Relaxed structures from a DFT study of CH3CH(CH2)CH3 adsorbed on Al/Sc-terminated Al3Sc(111) precovered with 13.8 Al per nm²

They can include metastable forms and reference structures, such as a clean host or a free molecule. Learned potentials proposed many of the starting structures, and made any amorphous part.

A slab (Al64C4H9Sc16), relaxed in rev-vdW-DF2 with the first 32 atoms held:
93
Lattice="11.5808 0 0 -5.7904 10.0292 0 0 0 27.5" pbc="T T F"
Sc 0 0 6
Al 2.895 0 6
Sc 5.79 0 6
Al 8.686 0 6
Al -1.448 2.507 6
Al 1.448 2.507 6
Al 4.343 2.507 6
Al 7.238 2.507 6
Sc -2.895 5.015 6
Al 0 5.015 6
Sc 2.895 5.015 6
Al 5.79 5.015 6
Al -4.343 7.522 6
Al -1.448 7.522 6
Al 1.448 7.522 6
Al 4.343 7.522 6
Al 1.448 0.836 8.364
Al 4.343 0.836 8.364
Al 7.238 0.836 8.364
Al 10.133 0.836 8.364
Sc 0 3.343 8.364
Al 2.895 3.343 8.364
Sc 5.79 3.343 8.364
Al 8.686 3.343 8.364
Al -1.448 5.85 8.364
Al 1.448 5.85 8.364
Al 4.343 5.85 8.364
Al 7.238 5.85 8.364
Sc -2.895 8.358 8.364
Al 0 8.358 8.364
Sc 2.895 8.358 8.364
Al 5.79 8.358 8.364
Al -0.003 1.685 10.733
Sc 2.891 1.674 10.743
Al -1.449 4.18 10.732
Al 1.435 4.175 10.734
Al 4.349 4.177 10.736
Al 7.218 4.171 10.745
Al -2.899 6.707 10.745
Sc -0.007 6.689 10.749
Al 2.892 6.709 10.743
Sc 5.783 6.69 10.743
Al -4.339 9.189 10.735
Al 1.448 9.194 10.75
Al 4.321 9.185 10.743
Al 5.789 1.69 10.76
Sc 8.68 1.676 10.752
Al -1.464 9.186 10.76
Sc 11.568 0.009 13.048
Sc 5.777 0.009 13.092
Sc 2.881 5.022 13.05
Sc 8.676 5.021 13.053
Al 2.881 0.008 13.188
Al 8.687 0.01 13.196
Al -1.436 2.523 13.181
Al 1.415 2.526 13.165
Al 4.33 2.517 13.188
Al 7.232 2.522 13.205
Al -0.008 4.997 13.177
Al 5.784 5.017 13.18
Al -1.463 7.522 13.202
Al 1.437 7.515 13.195
Al 4.32 7.535 13.188
Al 7.232 7.526 13.178
Al 10.181 0.936 15.543
Al 1.386 0.951 15.522
Al 2.767 3.337 15.514
Al 8.794 3.341 15.549
Al -1.395 5.777 15.54
Al 1.378 5.76 15.539
Al 4.365 5.875 15.52
Al 7.213 5.869 15.541
Al 5.777 8.326 15.518
Al 4.295 0.868 15.578
Al 7.292 0.88 15.561
Al -0.011 8.295 15.56
Al 5.839 3.326 15.693
Al -2.859 8.336 15.69
Al 2.916 8.342 15.68
Al 0.044 3.342 16.683
H 2.245 1.882 18.445
H 2.47 4.456 18.411
C -0.164 3.39 18.685
H -0.87 2.571 18.922
H -0.713 4.329 18.889
C 2.017 4.477 19.419
C 1.8 1.967 19.452
H 1.495 5.441 19.527
H 1.12 1.111 19.59
C 1.061 3.297 19.611
H 2.84 4.449 20.15
H 2.618 1.873 20.183
H 0.692 3.344 20.655

A slab (Al64C4H9Sc16), relaxed in rev-vdW-DF2 with the first 32 atoms held:
93
Lattice="11.5808 0 0 -5.7904 10.0292 0 0 0 27.5" pbc="T T F"
Sc 0 0 6
Al 2.895 0 6
Sc 5.79 0 6
Al 8.686 0 6
Al -1.448 2.507 6
Al 1.448 2.507 6
Al 4.343 2.507 6
Al 7.238 2.507 6
Sc -2.895 5.015 6
Al 0 5.015 6
Sc 2.895 5.015 6
Al 5.79 5.015 6
Al -4.343 7.522 6
Al -1.448 7.522 6
Al 1.448 7.522 6
Al 4.343 7.522 6
Al 1.448 0.836 8.364
Al 4.343 0.836 8.364
Al 7.238 0.836 8.364
Al 10.133 0.836 8.364
Sc 0 3.343 8.364
Al 2.895 3.343 8.364
Sc 5.79 3.343 8.364
Al 8.686 3.343 8.364
Al -1.448 5.85 8.364
Al 1.448 5.85 8.364
Al 4.343 5.85 8.364
Al 7.238 5.85 8.364
Sc -2.895 8.358 8.364
Al 0 8.358 8.364
Sc 2.895 8.358 8.364
Al 5.79 8.358 8.364
Al -0.003 1.694 10.743
Sc 2.889 1.676 10.743
Al 5.787 1.693 10.744
Al -1.447 4.178 10.749
Al 1.427 4.17 10.742
Al 4.347 4.175 10.735
Sc -0.006 6.691 10.748
Al 2.892 6.7 10.735
Sc 5.785 6.689 10.749
Al -4.337 9.192 10.736
Al -1.468 9.186 10.744
Al 1.447 9.194 10.731
Al 4.33 9.189 10.735
Sc 8.678 1.674 10.75
Al 7.222 4.172 10.761
Al -2.897 6.705 10.76
Sc 5.781 0.007 13.049
Sc 2.884 5.023 13.049
Sc 11.567 0.006 13.051
Sc 8.674 5.023 13.091
Al 2.889 0.003 13.179
Al 1.427 2.52 13.187
Al 4.338 2.512 13.179
Al 7.225 2.505 13.204
Al 10.125 2.502 13.193
Al 0.002 5.025 13.191
Al 5.777 5.02 13.194
Al -1.454 7.537 13.199
Al 1.46 7.538 13.176
Al 4.311 7.539 13.177
Al 7.225 7.531 13.194
Al 2.886 10.01 13.178
Al 4.319 0.849 15.54
Al 7.29 0.752 15.546
Al 10.07 0.755 15.535
Al 1.472 0.864 15.518
Al 2.888 3.312 15.516
Al 1.495 5.952 15.538
Al 4.287 5.952 15.535
Al 0.092 8.355 15.532
Al 5.659 8.352 15.535
Al 8.676 3.28 15.561
Al -1.392 5.897 15.555
Al 7.193 5.878 15.58
Al 0.026 3.336 15.678
Al 5.831 3.311 15.694
Al -2.85 8.341 15.693
Al 2.899 8.324 16.662
H 0.56 7.044 18.387
C 2.91 8.513 18.657
H 0.985 9.504 18.709
H 3.589 9.363 18.857
H 3.39 7.624 19.11
C 1.546 8.766 19.322
C 0.712 7.485 19.386
H -0.282 7.671 19.823
H 1.221 6.729 20.008
H 8.058 0.286 20.683
C 1.709 9.368 20.722
H 0.732 9.566 21.19
H 2.264 8.676 21.375

A slab (Al64C4H9Sc16), relaxed in rev-vdW-DF2 with the first 32 atoms held:
93
Lattice="11.5808 0 0 -5.7904 10.0292 0 0 0 27.5" pbc="T T F"
Sc 0 0 6
Al 2.895 0 6
Sc 5.79 0 6
Al 8.686 0 6
Al -1.448 2.507 6
Al 1.448 2.507 6
Al 4.343 2.507 6
Al 7.238 2.507 6
Sc -2.895 5.015 6
Al 0 5.015 6
Sc 2.895 5.015 6
Al 5.79 5.015 6
Al -4.343 7.522 6
Al -1.448 7.522 6
Al 1.448 7.522 6
Al 4.343 7.522 6
Al 1.448 0.836 8.364
Al 4.343 0.836 8.364
Al 7.238 0.836 8.364
Al 10.133 0.836 8.364
Sc 0 3.343 8.364
Al 2.895 3.343 8.364
Sc 5.79 3.343 8.364
Al 8.686 3.343 8.364
Al -1.448 5.85 8.364
Al 1.448 5.85 8.364
Al 4.343 5.85 8.364
Al 7.238 5.85 8.364
Sc -2.895 8.358 8.364
Al 0 8.358 8.364
Sc 2.895 8.358 8.364
Al 5.79 8.358 8.364
Al -0.003 1.685 10.734
Sc 2.891 1.674 10.744
Al -1.449 4.18 10.732
Al 1.435 4.175 10.733
Al 4.349 4.177 10.736
Al 7.218 4.171 10.745
Al -2.899 6.707 10.745
Sc -0.007 6.689 10.748
Al 2.892 6.709 10.743
Sc 5.783 6.69 10.743
Al -4.339 9.189 10.736
Al 1.448 9.193 10.75
Al 4.322 9.185 10.743
Al 5.789 1.69 10.761
Sc 8.68 1.676 10.752
Al -1.464 9.186 10.76
Sc 11.568 0.009 13.05
Sc 2.881 5.022 13.049
Sc 5.778 0.008 13.092
Sc 8.676 5.021 13.053
Al 2.881 0.008 13.19
Al 8.687 0.009 13.195
Al -1.436 2.523 13.181
Al 1.416 2.526 13.167
Al 4.331 2.517 13.188
Al 7.232 2.522 13.205
Al -0.008 4.997 13.174
Al 5.784 5.017 13.181
Al -1.462 7.521 13.202
Al 1.437 7.516 13.193
Al 4.321 7.534 13.188
Al 7.232 7.526 13.178
Al 10.182 0.936 15.542
Al 1.39 0.95 15.526
Al 2.77 3.337 15.514
Al 8.795 3.34 15.549
Al -1.394 5.777 15.539
Al 1.376 5.758 15.533
Al 4.365 5.874 15.519
Al 7.213 5.868 15.541
Al 5.777 8.325 15.518
Al 4.297 0.868 15.578
Al 7.293 0.88 15.561
Al -0.009 8.294 15.559
Al 5.84 3.325 15.694
Al -2.858 8.335 15.689
Al 2.917 8.341 15.679
Al 0.048 3.343 16.685
H 2.478 2.282 18.433
H 2.26 4.859 18.392
C -0.15 3.354 18.689
H -0.699 2.424 18.931
H -0.855 4.181 18.899
C 2.036 2.298 19.446
C 1.814 4.807 19.402
H 1.134 5.667 19.51
H 1.518 1.337 19.596
C 1.079 3.481 19.605
H 2.634 4.926 20.128
H 2.867 2.354 20.167
H 0.715 3.468 20.652

A slab (Al64C4H9Sc16), relaxed in rev-vdW-DF2 with the first 32 atoms held:
93
Lattice="11.5808 0 0 -5.7904 10.0292 0 0 0 27.5" pbc="T T F"
Sc 0 0 6
Al 2.895 0 6
Sc 5.79 0 6
Al 8.686 0 6
Al -1.448 2.507 6
Al 1.448 2.507 6
Al 4.343 2.507 6
Al 7.238 2.507 6
Sc -2.895 5.015 6
Al 0 5.015 6
Sc 2.895 5.015 6
Al 5.79 5.015 6
Al -4.343 7.522 6
Al -1.448 7.522 6
Al 1.448 7.522 6
Al 4.343 7.522 6
Al 1.448 0.836 8.364
Al 4.343 0.836 8.364
Al 7.238 0.836 8.364
Al 10.133 0.836 8.364
Sc 0 3.343 8.364
Al 2.895 3.343 8.364
Sc 5.79 3.343 8.364
Al 8.686 3.343 8.364
Al -1.448 5.85 8.364
Al 1.448 5.85 8.364
Al 4.343 5.85 8.364
Al 7.238 5.85 8.364
Sc -2.895 8.358 8.364
Al 0 8.358 8.364
Sc 2.895 8.358 8.364
Al 5.79 8.358 8.364
Al -0.003 1.695 10.742
Sc 2.889 1.676 10.743
Al 5.787 1.693 10.745
Sc 8.679 1.674 10.748
Al -1.446 4.178 10.749
Al 1.427 4.17 10.744
Al 4.347 4.175 10.736
Al 2.893 6.7 10.736
Sc 5.786 6.688 10.747
Al -4.336 9.192 10.736
Al -1.467 9.186 10.745
Al 1.447 9.194 10.731
Al 4.33 9.189 10.734
Al 7.222 4.171 10.76
Al -2.896 6.704 10.759
Sc -0.005 6.691 10.752
Sc 5.781 0.007 13.05
Sc 11.569 0.007 13.048
Sc 2.884 5.024 13.053
Sc 8.675 5.022 13.09
Al 2.889 0.005 13.179
Al 1.426 2.521 13.187
Al 4.339 2.512 13.178
Al 7.227 2.505 13.202
Al 10.126 2.502 13.188
Al 0.003 5.027 13.198
Al 5.779 5.02 13.192
Al -1.454 7.537 13.203
Al 1.461 7.539 13.182
Al 4.313 7.54 13.175
Al 7.226 7.53 13.192
Al 2.887 10.01 13.172
Al 7.297 0.749 15.545
Al 10.07 0.746 15.519
Al 1.471 0.866 15.517
Al 4.316 0.851 15.54
Al 2.887 3.314 15.518
Al 4.293 5.956 15.533
Al 5.678 8.348 15.525
Al 0.087 8.356 15.539
Al 8.682 3.272 15.558
Al -1.394 5.897 15.559
Al 7.197 5.871 15.578
Al 1.501 5.964 15.552
Al 0.025 3.334 15.678
Al 5.835 3.306 15.69
Al -2.856 8.343 15.692
Al 2.937 8.339 16.656
H 5.085 10.004 18.289
H 8.459 0.558 18.701
C 2.82 8.427 18.655
H 1.777 8.143 18.89
H 3.459 7.638 19.095
C 10.448 0.018 19.305
C 3.15 9.785 19.299
H 10.685 1.007 19.725
H 5.177 9.285 19.911
H 1.498 9.743 20.729
C 2.589 9.881 20.723
H 8.603 0.83 21.178
H 3.03 9.1 21.363

A slab (Al64C4H9Sc16), relaxed in rev-vdW-DF2 with the first 32 atoms held:
93
Lattice="11.5808 0 0 -5.7904 10.0292 0 0 0 27.5" pbc="T T F"
Sc 0 0 6
Al 2.895 0 6
Sc 5.79 0 6
Al 8.686 0 6
Al -1.448 2.507 6
Al 1.448 2.507 6
Al 4.343 2.507 6
Al 7.238 2.507 6
Sc -2.895 5.015 6
Al 0 5.015 6
Sc 2.895 5.015 6
Al 5.79 5.015 6
Al -4.343 7.522 6
Al -1.448 7.522 6
Al 1.448 7.522 6
Al 4.343 7.522 6
Al 1.448 0.836 8.364
Al 4.343 0.836 8.364
Al 7.238 0.836 8.364
Al 10.133 0.836 8.364
Sc 0 3.343 8.364
Al 2.895 3.343 8.364
Sc 5.79 3.343 8.364
Al 8.686 3.343 8.364
Al -1.448 5.85 8.364
Al 1.448 5.85 8.364
Al 4.343 5.85 8.364
Al 7.238 5.85 8.364
Sc -2.895 8.358 8.364
Al 0 8.358 8.364
Sc 2.895 8.358 8.364
Al 5.79 8.358 8.364
Al 5.786 1.693 10.733
Sc 8.677 1.675 10.733
Al -1.442 4.176 10.738
Al 1.431 4.166 10.742
Al 4.342 4.178 10.729
Al 7.225 4.176 10.745
Al -2.896 6.709 10.747
Sc -0.001 6.69 10.749
Al 2.894 6.707 10.736
Sc 5.788 6.686 10.741
Al -4.349 9.197 10.75
Al -1.47 9.188 10.736
Al 1.452 9.194 10.723
Al -0.001 1.683 10.762
Sc 2.888 1.671 10.76
Al 4.335 9.191 10.762
Sc 5.789 0.014 13.021
Sc 2.892 5.027 13.037
Sc 0.011 0.018 13.149
Al -1.453 2.515 13.144
Sc -2.889 5.029 13.059
Al 2.908 0.005 13.21
Al 8.678 0.008 13.154
Al 1.458 2.514 13.227
Al 4.37 2.535 13.178
Al 7.239 2.518 13.185
Al 0.012 5.015 13.175
Al 5.793 5.027 13.18
Al -4.345 7.525 13.154
Al -1.442 7.542 13.189
Al 1.46 7.538 13.176
Al 4.338 7.529 13.182
Al 10.017 0.822 15.487
Al 4.385 0.887 15.492
Al 7.241 0.877 15.51
Al 8.694 3.317 15.532
Al 2.944 3.351 15.499
Al -1.385 5.894 15.519
Al 1.445 5.897 15.533
Al 4.368 5.86 15.533
Al 0.02 8.331 15.514
Al 5.745 8.277 15.494
Al 0.052 3.413 15.568
Al 7.229 5.87 15.56
Al -2.8 8.305 15.606
Al 5.869 3.36 15.71
Al 2.887 8.314 15.685
Al 1.576 0.872 15.782
C 1.183 0.828 17.788
H 0.157 1.231 17.884
H -4.669 9.799 18.103
H 2.534 2.484 18.162
H 3.879 0.351 18.25
C 2.138 1.601 18.711
C 3.335 0.744 19.126
H 4.049 1.319 19.735
H 0.579 2.808 19.652
H -2.792 9.906 19.719
C 1.403 2.139 19.944
H 0.973 1.31 20.529
H 2.084 2.702 20.601
